Relaxed surfaces of Th2CoFeTc2Si4 (Ibam)

Miller indices refer to the conventional cell with roughly a = 5.9 Å, b = 11.7 Å, c = 9.7 Å. A slab's termination, or an adsorbate's site, needn't be the most stable one. Unless it was free, the lattice is the bulk crystal's, which may come from another functional.

A (001) slab (8 Co, 8 Fe, 32 Si, 16 Tc and 16 Th atoms), relaxed in r2SCAN:
80
Lattice="5.9334 0 0 0 11.6443 0 0 0 35.1342" pbc="T T F"
Th 1.484 1.462 8.221
Th 4.449 10.182 8.221
Si 4.48 1.402 9.019
Si 1.454 10.242 9.019
Si 1.522 4.46 9.237
Si 4.411 7.185 9.237
Co 0 0 10.226
Fe 2.967 0 10.236
Tc 3.006 2.889 10.214
Tc 5.9 2.926 10.231
Tc 0.034 8.719 10.231
Tc 2.927 8.756 10.214
Fe 0 5.822 10.278
Co 2.967 5.822 10.331
Si 1.46 1.414 11.402
Si 4.422 4.436 11.392
Si 1.511 7.209 11.392
Si 4.473 10.231 11.402
Th 4.477 1.439 12.668
Th 1.477 4.374 12.665
Th 4.456 7.271 12.665
Th 1.456 10.205 12.668
Si 1.456 1.376 13.996
Si 4.417 4.436 13.996
Si 1.516 7.209 13.996
Si 4.477 10.269 13.996
Co 0 0 15.134
Fe 2.967 0 15.142
Tc 0.003 2.93 15.126
Tc 2.968 2.878 15.133
Fe 0 5.822 15.113
Co 2.967 5.822 15.115
Tc 5.93 8.715 15.126
Tc 2.966 8.767 15.133
Si 1.515 4.443 16.245
Si 4.418 7.201 16.245
Si 4.488 1.381 16.267
Si 1.446 10.263 16.267
Th 1.479 1.434 17.577
Th 4.446 4.388 17.556
Th 1.487 7.256 17.556
Th 4.454 10.21 17.577
Si 4.482 1.379 18.887
Si 1.521 4.441 18.866
Si 4.412 7.203 18.866
Si 1.452 10.265 18.887
Co 0 0 20.018
Fe 2.967 0 20.019
Tc 0.001 2.945 19.999
Tc 2.97 2.892 20.007
Fe 0 5.822 19.99
Co 2.967 5.822 19.998
Tc 5.932 8.7 19.999
Tc 2.963 8.752 20.007
Si 1.45 1.387 21.136
Si 4.423 4.447 21.136
Si 1.51 7.198 21.136
Si 4.483 10.258 21.136
Th 4.444 1.448 22.468
Th 1.511 4.383 22.464
Th 4.423 7.261 22.464
Th 1.49 10.196 22.468
Si 1.456 1.387 23.741
Si 4.427 4.408 23.731
Si 1.507 7.236 23.731
Si 4.478 10.258 23.741
Co 0 0 24.801
Fe 2.967 0 24.854
Tc 0.039 2.933 24.918
Tc 2.933 2.896 24.901
Fe 0 5.822 24.896
Co 2.967 5.822 24.906
Tc 3 8.748 24.901
Tc 5.894 8.711 24.918
Si 4.489 1.362 25.896
Si 1.445 10.282 25.896
Si 1.513 4.42 26.113
Si 4.42 7.224 26.113
Th 4.451 4.36 26.912
Th 1.482 7.284 26.912

A (001) slab (8 Co, 8 Fe, 32 Si, 16 Tc and 16 Th atoms, net moment 3.1 μB), relaxed in r2SCAN with the first 40 atoms held:
80
Lattice="5.9334 0 0 0 11.6443 0 0 0 33.8233" pbc="T T F"
Si 4.481 1.38 12.689
Si 1.514 4.442 12.689
Si 4.419 7.202 12.689
Si 1.452 10.265 12.689
Co 0 0 13.817
Fe 2.967 0 13.817
Tc 0 2.934 13.817
Tc 2.967 2.888 13.817
Fe 0 5.822 13.817
Co 2.967 5.822 13.817
Tc 0 8.71 13.817
Tc 2.967 8.757 13.817
Si 1.452 1.38 14.945
Si 4.419 4.442 14.945
Si 1.514 7.202 14.945
Si 4.481 10.265 14.945
Th 4.458 1.43 16.256
Th 1.491 4.393 16.256
Th 4.442 7.252 16.256
Th 1.476 10.215 16.256
Si 1.452 1.38 17.567
Si 4.419 4.442 17.567
Si 1.514 7.202 17.567
Si 4.481 10.265 17.567
Co 0 0 18.696
Fe 2.967 0 18.696
Tc 0 2.934 18.696
Tc 2.967 2.888 18.696
Fe 0 5.822 18.696
Co 2.967 5.822 18.696
Tc 0 8.71 18.696
Tc 2.967 8.757 18.696
Si 4.481 1.38 19.824
Si 1.514 4.442 19.824
Si 4.419 7.202 19.824
Si 1.452 10.265 19.824
Th 1.476 1.43 21.135
Th 4.442 4.393 21.135
Th 1.491 7.252 21.135
Th 4.458 10.215 21.135
Si 1.409 1.395 7.936
Si 4.376 4.427 7.936
Si 1.557 7.218 7.936
Si 4.524 10.249 7.936
Fe 2.967 0 8.9
Fe 0 5.822 8.9
Co 0 0 8.988
Tc 2.939 2.877 8.954
Tc 5.906 2.945 8.954
Co 2.967 5.822 8.988
Tc 0.027 8.699 8.954
Tc 2.994 8.768 8.954
Si 4.475 1.39 10.067
Si 1.508 4.432 10.067
Si 4.426 7.212 10.067
Si 1.459 10.255 10.067
Th 1.478 1.446 11.341
Th 4.445 4.376 11.341
Th 1.488 7.269 11.341
Th 4.455 10.198 11.341
Si 4.449 1.371 22.402
Si 1.482 4.451 22.402
Si 4.451 7.194 22.402
Si 1.484 10.273 22.402
Co 0 0 23.56
Fe 2.967 0 23.568
Tc 2.966 2.919 23.585
Tc 5.933 2.903 23.585
Fe 0 5.822 23.568
Co 2.967 5.822 23.56
Tc 0.001 8.741 23.585
Tc 2.967 8.726 23.585
Si 1.478 1.364 24.727
Si 4.445 4.458 24.727
Si 1.489 7.187 24.727
Si 4.455 10.28 24.727
Th 4.434 1.466 25.602
Th 1.467 4.356 25.602
Th 4.466 7.289 25.602
Th 1.5 10.178 25.602
